Relaxed surfaces of CV2Cd2 (P-3m1)

Miller indices refer to the conventional cell with roughly a = 3.0 Å, c = 9.4 Å. A slab's termination, or an adsorbate's site, needn't be the most stable one. Unless it was free, the lattice is the bulk crystal's, which may come from another functional.

A (0001) slab (1 C, 2 Cd and 2 V atoms), relaxed in r2SCAN:
5
Lattice="3.0059 0 0 -1.503 2.6032 0 0 0 21.3048" pbc="T T F"
Cd 0 1.735 7.264
V 1.503 0.868 9.62
C 0 0 10.652
V 0 1.735 11.685
Cd 1.503 0.868 14.041

A (0001) slab with O added as an adsorbate (3 C, 6 Cd, 1 O and 6 V atoms), relaxed in r2SCAN with the first 9 atoms held:
16
Lattice="0 5.2064 0 -4.5089 2.6032 0 0 0 21.3048" pbc="T T F"
Cd -3.006 1.735 6.014
Cd 0 1.735 6.014
Cd -1.503 4.339 6.014
V -1.503 0.868 8.37
V -3.006 3.471 8.37
V 0 3.471 8.37
C 0 0 9.402
C -1.503 2.603 9.402
C -3.006 5.206 9.402
V -3.006 1.736 10.392
V 0 1.736 10.464
V -1.503 4.339 10.464
Cd -1.432 0.827 12.811
Cd -0.075 3.43 12.81
Cd -3.008 3.556 12.81
O -3.009 1.737 13.946

A (0001) slab with O added as an adsorbate (3 C, 6 Cd, 1 O and 6 V atoms), relaxed in r2SCAN with the first 9 atoms held:
16
Lattice="0 5.2064 0 -4.5089 2.6032 0 0 0 21.3048" pbc="T T F"
Cd -3.006 1.735 6.014
Cd 0 1.735 6.014
Cd -1.503 4.339 6.014
V -1.503 0.868 8.37
V -3.006 3.471 8.37
V 0 3.471 8.37
C 0 0 9.402
C -1.503 2.603 9.402
C -3.006 5.206 9.402
V -4.49 4.328 10.436
V -1.503 4.361 10.436
V -3.025 6.931 10.436
Cd -3.029 3.484 12.801
Cd -1.503 6.048 12.801
Cd -4.486 6.087 12.801
O -1.503 2.603 14.038

A (0001) slab (3 C, 6 Cd and 6 V atoms), relaxed in HSE06+D4 with the first 9 atoms held:
15
Lattice="0 5.2064 0 -4.5089 2.6032 0 0 0 21.3048" pbc="T T F"
Cd -3.006 1.735 6.014
Cd 0 1.735 6.014
Cd -1.503 4.339 6.014
V -1.503 0.868 8.37
V -3.006 3.471 8.37
V 0 3.471 8.37
C 0 0 9.402
C -1.503 2.603 9.402
C -3.006 5.206 9.402
V -3.006 1.735 10.397
V 0 1.735 10.397
V -1.503 4.339 10.397
Cd -1.503 0.868 12.718
Cd -3.006 3.471 12.718
Cd 0 3.471 12.718

A (0001) slab with O added as an adsorbate (3 C, 6 Cd, 1 O and 6 V atoms), relaxed in HSE06+D4 with the first 9 atoms held:
16
Lattice="0 5.2064 0 -4.5089 2.6032 0 0 0 21.3048" pbc="T T F"
Cd -3.006 1.735 6.014
Cd 0 1.735 6.014
Cd -1.503 4.339 6.014
V -1.503 0.868 8.37
V -3.006 3.471 8.37
V 0 3.471 8.37
C 0 0 9.402
C -1.503 2.603 9.402
C -3.006 5.206 9.402
V -3.006 1.735 10.339
V -4.508 4.338 10.408
V -1.502 4.338 10.408
Cd -1.424 0.822 12.723
Cd -0.064 3.427 12.723
Cd -3 3.548 12.723
O -2.996 1.73 13.844
